Relaxed structures: amorphous Hf52Ba48 oxide

A learned potential made each cell by melting and quenching, and DFT then relaxed it at 0 K.

A cell of the glass, with its volume free (Ba19Hf21O61), relaxed in r2SCAN+rVV10:
101
Lattice="11.982 0 0 0 11.982 0 0 0 11.982" pbc="T T T"
O 0.137 5.824 0.44
O 11.736 9.849 0.423
O 4.965 11.681 0.635
O 7.49 6.924 0.689
O 5.248 8.903 0.769
O 8.279 9.81 0.863
Hf 1.706 4.946 1.132
O 3.193 6.64 1.107
Ba 3.701 2.076 1.241
O 2.703 9.653 1.228
O 1.173 0.254 1.434
Hf 11.529 1.979 1.418
Ba 7.393 0.391 1.567
O 1.17 3.165 1.787
O 5.054 4.452 1.808
Hf 7.133 8.493 1.843
O 10.187 3.348 1.903
Ba 7.7 4.772 1.882
O 10.172 0.442 1.974
Hf 4.442 10.294 2.167
Ba 10.33 9.792 2.534
Hf 4.237 5.878 2.763
O 6.251 10.188 2.95
O 5.759 7.191 3.026
O 2.255 5.382 3.132
O 3.539 11.861 3.073
O 5.554 1.908 3.229
Ba 1.278 7.85 3.327
Hf 1.533 0.461 3.428
O 8.34 8.381 3.423
O 11.932 1.626 3.626
O 3.862 8.975 3.841
O 7.979 0.858 4.014
Hf 9.946 1.055 4.001
Ba 11.211 4.466 4.003
O 10.915 7.233 3.988
O 8.61 5.28 4.183
O 2.636 1.896 4.348
O 1.377 10.798 4.516
Hf 4.449 1.097 4.568
Hf 9.098 7.123 4.847
O 4.386 5.941 4.885
O 10.261 11.395 4.937
Hf 5.373 7.631 5.005
Ba 7.614 10.541 5.12
Ba 7.313 3.064 5.153
O 9.817 2.585 5.292
Hf 2.978 9.856 5.46
O 4.545 11.343 5.683
Ba 2.727 4.11 5.842
O 7.074 7.245 5.813
O 1.787 8.347 5.826
O 9.397 8.947 5.96
O 4.806 2.4 6.069
O 0.29 4.59 6.484
O 4.601 8.856 6.522
Ba 11.745 10.156 6.558
O 9.695 6.462 6.785
O 6.438 0.272 7.418
Ba 10.859 2.299 7.508
O 2.587 10.494 7.49
Hf 5.07 10.647 7.63
Hf 11.472 5.863 7.745
Hf 9.39 8.409 7.877
O 6.937 9.785 7.887
Hf 5.033 2.239 8.048
O 1.229 1.361 8.113
O 6.852 2.986 8.091
Ba 7.767 5.376 8.061
O 11.316 8.033 8.175
Ba 2.71 7.857 8.414
O 3.846 3.726 8.469
O 4.132 0.447 8.584
O 9.562 10.324 8.643
Hf 7.916 11.508 8.559
O 10.497 4.53 8.804
Hf 2.098 11.855 8.933
O 8.91 1.253 8.973
O 1.012 6.037 9.037
O 8.611 7.359 9.341
O 4.702 10.157 9.614
Ba 1.464 3.553 9.682
O 0.594 11.096 10.025
Hf 7.499 2.301 10.113
O 7.028 11.62 10.304
O 5.483 1.928 10.368
O 4.493 7.266 10.377
O 7.581 4.231 10.461
Ba 6.887 8.689 10.55
Hf 4.911 11.898 10.626
Ba 11.602 7.809 10.803
O 2.044 8.902 10.828
O 2.858 0.117 10.895
Ba 5.055 4.878 10.93
Ba 10.158 11.811 11.089
O 11.499 2.133 11.436
Ba 10.043 4.3 11.365
O 2.792 4.098 11.715
O 8.417 1.924 11.768
Hf 3.591 8.161 11.867
Hf 1.449 10.695 11.903

A cell of the glass, with its volume free (Ba19Hf20O59), relaxed in r2SCAN+rVV10:
98
Lattice="11.9254 0 0 0 11.9254 0 0 0 11.9254" pbc="T T T"
O 11.037 9.873 0.018
Hf 8.949 10.414 0.036
Ba 3.335 1.391 0.078
Hf 7.581 4.148 0.113
O 6.932 9.949 0.103
Ba 11.022 1.517 0.176
Ba 7.263 7.378 0.209
O 11.494 7.214 0.39
O 6.059 2.756 0.474
O 4.512 8.414 0.94
O 8.689 2.68 1.001
O 0.523 4.103 1.02
O 5.385 0.141 1.297
Hf 7.142 1.338 1.416
O 8.609 11.866 1.365
O 1.583 8.786 1.697
Hf 5.443 10.08 1.666
Hf 11.286 8.762 1.837
O 9.299 9.162 1.758
O 7.656 5.309 1.915
O 1.538 1.005 2.025
O 3.173 3.19 2.28
Ba 5.253 4.648 2.277
Ba 10.104 4.83 2.322
Hf 1.287 3.152 2.728
Ba 2.579 6.533 2.694
O 11.176 2.109 2.993
O 6.657 9.623 3.056
O 3.913 10.282 3.091
O 11.824 10.417 3.089
O 10.921 7.407 3.209
O 6.939 1.513 3.313
Hf 2.015 9.785 3.434
Hf 0.347 0.483 3.548
Ba 8.269 7.637 3.699
Ba 4.084 0.932 3.81
Ba 8.806 11.401 3.773
O 1.053 4.764 3.874
O 5.116 6.749 4.036
O 1.417 2.039 4.575
O 2.02 8.277 4.611
O 1.848 11.374 4.692
O 5.11 4.002 4.791
O 9.595 5.221 5.043
Ba 5.361 9.13 5.253
O 11.422 0.371 5.446
Ba 11.914 6.595 5.375
O 8.085 9.858 5.517
Ba 10.663 2.833 5.553
Ba 6.879 2.412 5.668
Hf 5.658 5.722 5.657
O 7.272 7.001 5.962
Ba 2.896 3.728 6.127
O 5.737 11.743 6.136
Hf 1.345 0.633 6.442
O 8.65 0.728 6.417
O 3.264 1.103 6.407
Ba 10.996 9.961 6.372
Hf 8.729 5.78 6.737
O 7.13 4.588 6.801
O 4.287 5.987 7.009
O 9.827 7.624 7.005
Hf 7.576 11.065 7.023
O 0.992 5.14 7.189
O 0.612 2.281 7.476
Hf 4.788 0.777 7.742
O 5.03 2.676 7.84
O 10.162 4.417 7.843
O 1.09 11.096 7.767
O 6.774 9.241 7.983
O 9.257 10.308 8.057
Hf 8.534 8.453 8.367
Hf 0.238 3.945 8.534
Ba 2.352 6.948 8.531
O 6.592 0.198 8.604
O 8.267 6.392 8.814
Ba 8.843 1.502 9.018
Ba 5.708 4.833 9.094
O 3.586 11.844 9.098
O 1.654 4.604 9.844
Hf 9.549 5.111 9.825
O 11.367 6.398 9.828
Hf 1.809 11.063 9.761
O 8.063 3.753 10.047
O 1.044 9.031 10.019
Ba 5.433 10.156 9.989
O 3.888 8.108 10.064
O 11.087 3.778 10.333
O 9.185 8.66 10.335
O 1.097 0.666 10.607
Hf 11.205 8.31 10.676
O 9.375 11.887 10.757
Hf 0.593 5.382 11.387
O 2.988 10.499 11.38
O 6.059 5.361 11.52
O 9.198 5.538 11.705
Hf 2.888 8.491 11.699
O 2.133 6.547 11.848

A cell of the glass, with its volume free (Ba19Hf21O61), relaxed in r2SCAN+rVV10:
101
Lattice="11.8829 0 0 0 11.8829 0 0 0 11.8829" pbc="T T T"
O 11.203 5.385 0.159
O 3.263 5.882 0.207
Hf 5.581 5.548 0.29
Hf 7.542 11.429 0.253
O 9.633 11.387 0.304
O 11.157 2.701 0.671
O 5.652 10.158 0.704
Hf 11.573 10.913 0.686
Ba 3.059 0.8 0.754
Ba 0.944 7.285 1.121
Hf 6.686 8.414 1.067
O 4.889 3.866 1.154
O 1.697 10.438 1.162
O 5.802 0.742 1.377
O 8.473 7.604 1.601
Hf 2.905 4.39 1.761
O 8.854 4.404 1.891
O 3.325 8.334 2.032
Hf 10.823 4.42 2.127
O 6.091 6.53 2.105
O 1.013 4.887 2.237
Ba 9.418 1.407 2.252
O 7.782 10.969 2.293
O 11.312 11.548 2.55
O 2.94 2.619 2.625
Hf 5.718 11.008 2.598
Hf 8.289 6.038 2.989
O 5.995 8.951 3
Hf 2.285 9.782 3.022
O 3.73 11.361 2.996
Ba 9.863 9.196 3.14
Ba 5.551 2.689 3.194
O 10.421 6.109 3.176
O 3.517 5.685 3.253
Hf 4.554 7.434 3.415
O 0.7 8.614 3.434
O 10.904 3.149 3.693
O 7.256 4.627 4.107
Ba 1.163 1.79 4.367
O 8.392 7.304 4.561
O 3.617 8.968 4.594
O 5.807 11.534 4.633
Ba 1.14 5.812 4.735
O 1.872 11.091 4.743
O 5.458 6.943 5.237
Hf 3.794 11.456 5.241
Ba 6.988 9.166 5.48
O 5.551 3.232 5.705
O 3.514 1.423 5.807
Hf 6.271 5.134 5.78
O 9.679 9.856 5.811
Ba 0.449 9.502 5.916
Ba 9.792 3.371 5.962
O 2.23 3.957 6.248
Ba 6.811 1.191 6.463
O 0.208 2.183 6.856
Ba 9.615 6.992 6.865
O 1.441 7.373 6.895
Hf 3.934 3.192 7.033
O 7.78 5.145 7.019
O 11.442 5.074 6.984
O 9.249 1.08 7.14
Ba 3.938 8.055 7.116
O 4.047 10.812 7.131
O 4.765 5.045 7.271
Hf 9.53 11.055 7.378
O 7.478 10.732 7.581
Hf 0.814 3.763 7.791
O 11.522 10.825 7.953
O 5.044 1.562 8.236
Ba 1.571 0.577 8.641
O 8.064 7.926 8.685
O 2.725 3.371 8.766
Hf 1.072 7.139 8.784
Hf 5.009 11.451 8.889
Ba 6.28 6.192 9.025
O 11.041 7.802 9.067
O 5.448 9.394 9.077
O 3.055 6.776 9.335
Hf 7.47 9.641 9.417
O 9.446 10.42 9.352
O 11.769 2.824 9.522
O 1.433 9.025 9.451
O 0.914 5.262 9.66
Hf 11.409 9.717 9.751
O 6.69 11.613 10.146
Ba 9.848 1.23 10.163
Hf 2.996 4.949 10.236
O 3.616 11.638 10.18
O 4.893 4.601 10.353
O 0.155 11.548 10.694
Ba 5.981 2.383 10.929
Ba 9.32 6.85 11.12
Hf 0.221 3.797 11.22
Ba 3.593 9.014 11.161
O 7.264 5.174 11.274
O 7.818 9.367 11.421
O 5.679 7.487 11.503
O 2.153 3.543 11.68
O 11.245 9.081 11.769
O 8.034 1.473 11.873

A cell of the glass, with its volume free (Ba19Hf20O59), relaxed in r2SCAN+rVV10:
98
Lattice="11.9991 0 0 0 11.9991 0 0 0 11.9991" pbc="T T T"
Hf 11.753 9.532 0.043
Ba 4.861 5.075 0.092
O 4.35 0.476 0.282
O 6.847 3.253 0.431
O 0.318 7.569 0.617
Hf 2.399 7.669 0.649
O 7.151 0.29 0.728
O 1.543 0.577 0.693
O 2.571 3.418 0.691
O 10.797 2.324 0.802
O 9.948 8.842 0.954
O 4.001 8.823 1.12
Hf 11.619 0.604 1.279
Hf 10.48 6.762 1.529
O 3.322 6.196 1.728
O 0.108 10.374 1.926
O 9.811 11.695 2.011
Ba 8.413 2.05 2.257
O 0.041 5.692 2.328
Ba 6.309 10.494 2.297
O 6.225 6.969 2.5
Ba 2.575 10.906 2.515
O 9.234 5.587 2.675
Hf 10.245 9.885 2.824
O 2.145 8.115 2.919
Hf 4.33 7.567 2.985
O 0.287 1.282 3.157
Ba 2.639 4.186 3.209
O 10.833 7.961 3.348
Hf 7.471 5.682 3.439
O 7.186 0.502 3.662
Ba 11.086 3.734 3.749
O 8.392 9.822 3.746
Hf 0.626 7.186 3.783
O 4.619 9.265 3.975
O 7.291 3.829 4.091
O 4.394 6.209 4.464
O 9.835 1.242 4.645
O 10.767 10.657 4.641
Hf 0.05 0.225 4.815
O 0.937 5.471 4.812
Hf 8.524 11.576 4.824
O 1.821 11.413 4.926
Ba 5.763 1.897 5.261
O 7.889 6.223 5.255
O 3.6 3.593 5.517
O 0.631 7.968 5.635
Ba 6.59 8.569 5.663
O 6.927 11.161 5.872
O 9.956 3.756 6.03
Hf 7.988 4.382 6.235
Hf 4.33 5.326 6.297
Ba 2.969 9.406 6.372
O 11.95 1.309 6.46
O 6.032 4.277 6.624
Hf 9.815 1.701 6.668
O 7.835 2.261 6.663
Ba 10.51 9.018 6.737
Hf 0.842 6.227 6.783
O 2.823 6.649 6.861
O 9.432 11.718 6.893
O 0.574 4.303 7.335
O 10.884 6.427 7.393
Ba 2.263 2.58 7.532
O 5.227 6.973 7.47
Hf 10.67 4.415 7.972
O 5.369 9.796 7.96
O 0.823 9.944 8.013
O 8.535 4.835 8.121
O 7.977 8.444 8.073
Ba 7.234 11.497 8.248
O 3.754 4.673 8.306
O 10.335 2.368 8.516
O 1.232 6.804 8.82
Hf 6.191 8.273 8.896
Hf 3.518 6.596 8.968
Ba 6.141 3.965 9.095
O 3.205 8.634 9.08
Ba 11.93 0.221 9.159
Hf 1.203 8.674 9.428
Ba 9.523 7.01 9.769
O 1.904 1.563 9.917
O 10.928 4.75 9.851
O 5.352 6.616 10.003
O 7.139 1.414 10.05
O 11.251 8.938 10.16
O 6.642 9.437 10.518
O 4.536 2.694 10.784
Ba 4.251 10.26 10.84
Ba 9.274 3.236 10.963
O 2.759 6.563 11.028
O 1.717 9.391 11.38
Ba 8.595 10.824 11.466
O 11.156 11.438 11.541
Ba 0.663 4.849 11.585
Hf 6.058 1.606 11.67
Hf 2.845 1.766 11.652
O 9.845 5.817 11.992

A cell of the glass, with its volume free (Ba19Hf21O61), relaxed in r2SCAN+rVV10:
101
Lattice="12.0065 0 0 0 12.0065 0 0 0 12.0065" pbc="T T T"
O 10.257 6.631 0.074
Ba 7.119 9.302 0.087
Hf 0.028 5.447 0.185
Ba 3.412 7.179 0.212
O 6.532 6.735 0.29
Ba 1.115 2.023 0.418
Hf 9.898 0.703 0.644
Ba 0.433 9.852 0.594
O 8.451 2.115 0.675
O 1.817 4.854 0.881
O 4.698 10.473 1.056
Ba 6.283 0.819 1.349
O 3.459 2.418 1.51
O 4.477 5.23 1.559
O 8.52 5.143 1.851
Hf 6.434 5.594 1.868
O 10.504 11.253 1.911
O 6.543 3.567 1.996
Hf 9.783 6.84 2.139
O 11.473 5.521 2.238
O 10.534 2.166 2.252
O 2.505 8.793 2.256
O 2.027 11.779 2.3
Hf 8.547 3.097 2.431
O 10.859 8.56 2.38
O 7.711 10.816 2.434
Hf 2.94 4.354 2.498
O 8.246 8.094 2.638
Hf 3.464 10.446 2.658
Hf 9.39 9.933 2.993
O 1.19 2.857 3.077
O 4.629 0.232 3.245
Hf 3.068 1.41 3.265
Hf 11.445 3.894 3.4
O 6.251 6.298 3.738
Ba 11.8 0.406 3.866
O 7.725 1.88 3.854
O 2.767 5.73 3.877
Ba 0.704 7.332 3.945
O 3.683 3.118 4.058
O 9.683 6.448 4.118
O 9.585 3.619 4.225
Ba 5.856 3.796 4.712
Hf 7.859 7.06 4.688
O 3.751 10.128 4.651
O 9.827 10.688 4.765
Ba 6.624 11.219 4.772
O 2.218 0.721 5.033
O 0.133 4.755 4.962
Ba 4.179 7.577 5.114
O 7.205 8.71 5.483
Hf 8.773 2.262 5.679
O 11.082 7.932 5.816
O 10.599 1.394 5.872
Ba 2.037 3.545 5.999
Hf 2.348 10.92 5.986
O 7.7 5.857 6.309
O 1.809 8.946 6.261
O 8.223 0.31 6.427
O 0.262 11.118 6.459
O 6.922 2.546 6.578
Hf 10.057 11.633 6.698
Ba 10.565 5.634 6.757
Hf 11.876 9.092 7.038
O 9.144 3.595 7.199
O 5.153 4.337 7.179
O 4.66 7.531 7.605
Hf 7.21 4.222 7.738
O 2.548 5.333 7.75
O 3.072 11.239 7.718
O 10.222 9.958 7.914
Ba 7.383 8.093 8.102
O 0.635 3.216 8.221
Hf 4.517 5.753 8.398
O 9.943 0.43 8.639
O 0.316 8.054 8.655
Ba 6.884 0.76 8.789
Ba 2.816 8.789 8.842
Ba 1.277 0.699 9.008
O 6.465 5.717 9.042
O 9.561 6.717 9.238
O 7.511 3.183 9.433
Hf 1.697 4.471 9.352
Ba 10.336 2.84 9.463
O 7.827 10.246 9.455
Hf 9.619 10.84 9.882
O 0.108 5.48 10.041
O 3.533 5.462 10.168
Hf 11.143 7.469 10.183
O 2.378 2.816 10.292
O 4.792 9.331 10.466
O 10.616 9.336 10.752
O 2.222 11.005 10.842
O 5.168 0.613 10.86
Ba 8.268 5.257 10.98
O 11.223 0.549 11.213
Hf 4.133 10.984 11.203
Ba 4.634 3.338 11.333
O 0.783 7.403 11.621
O 8.669 11.558 11.59
O 11.263 3.687 11.824

A cell of the glass, with its volume free (Ba19Hf21O61), relaxed in r2SCAN+rVV10:
101
Lattice="12.0833 0 0 0 12.0833 0 0 0 12.0833" pbc="T T T"
Ba 10.317 8.963 0.07
O 2.519 10.314 0.374
O 5.268 6.962 0.451
O 2.929 4.946 0.569
O 6.495 10.343 0.707
O 8.067 2.698 0.914
O 9.808 6.438 0.932
O 5.243 2.736 1.021
Hf 8.803 4.749 0.979
O 10.627 3.574 1.094
Hf 4.82 5.143 1.174
O 11.789 10.651 1.321
O 0.992 7.876 1.43
Hf 7.94 11.455 1.677
O 7.002 5.304 1.823
Hf 1.338 9.771 1.793
O 9.457 0.721 2.193
Ba 6.59 8.068 2.221
O 3.677 0.779 2.408
Ba 1.46 5.536 2.585
O 6.524 0.371 2.722
O 3.979 6.519 2.656
O 8.619 9.996 2.739
Hf 10.108 2.485 2.811
Hf 5.299 1.928 2.908
O 9.045 4.317 3.063
O 11.848 1.626 3.245
O 5.133 4.106 3.347
O 1.612 10.689 3.566
Ba 10.865 11.251 3.75
Hf 7.146 4.522 3.787
Hf 2.963 0.107 4.207
O 6.466 6.395 4.402
O 7.013 2.596 4.483
Hf 4.348 5.899 4.463
Ba 10.169 6.293 4.459
O 11.878 4.104 4.574
O 4.606 1.318 4.703
O 2.718 4.73 4.688
O 9.857 2.232 4.864
O 0.56 6.733 4.898
O 1.896 1.38 5.237
Hf 12.034 2.052 5.238
Ba 6.314 11.698 5.334
O 3.754 10.893 5.474
O 8.096 4.743 5.632
O 3.692 7.428 5.56
Ba 1.661 8.971 5.58
Hf 1.038 5.056 5.857
O 11.521 0.362 6.143
Hf 8.343 2.681 6.146
O 8.67 7.545 6.187
O 5.191 5.35 6.433
Ba 4.233 3.001 6.45
Hf 7.128 6.405 6.539
O 7.977 0.832 6.918
O 0.673 3.113 6.914
O 2.584 5.193 7.281
Hf 4.027 6.739 7.449
O 11.708 9.326 7.353
O 9.76 3.257 7.598
O 12.027 5.661 7.579
O 5.814 7.651 7.639
O 5.035 0.768 7.694
O 7.023 3.125 7.807
Ba 1.923 0.752 7.939
O 2.27 7.934 7.947
Ba 10.15 11.681 8.078
Ba 4.562 10.245 8.21
O 7.915 5.777 8.317
Ba 9.968 7.424 8.408
Hf 11.611 3.486 8.571
Hf 6.684 1.214 8.685
Hf 1.536 6.076 8.831
Hf 0.707 9.208 8.952
O 2.085 10.582 9.018
Hf 8.529 4.031 9.122
O 7.212 11.399 9.203
O 11.624 1.656 9.338
O 3.567 6.227 9.443
O 1.037 4.351 9.752
O 10.372 4.595 9.774
O 8.124 2.222 10.031
O 0.513 7.401 10.029
O 11.448 10.156 10.069
Ba 6.369 6.779 10.248
O 2.688 1.094 10.405
O 5.655 1.684 10.424
O 5.372 9.438 10.421
Ba 3.362 3.448 10.535
O 8.31 8.626 10.475
Hf 7.195 10.184 10.818
O 8.046 4.624 11.109
Ba 0.829 11.972 11.218
O 5.476 4.571 11.356
Ba 9.934 1.479 11.579
Hf 6.661 2.986 11.59
Ba 3.233 7.952 11.551
Ba 11.888 5.451 11.769
O 8.71 11.316 11.859
Ba 4.389 12.074 12.074
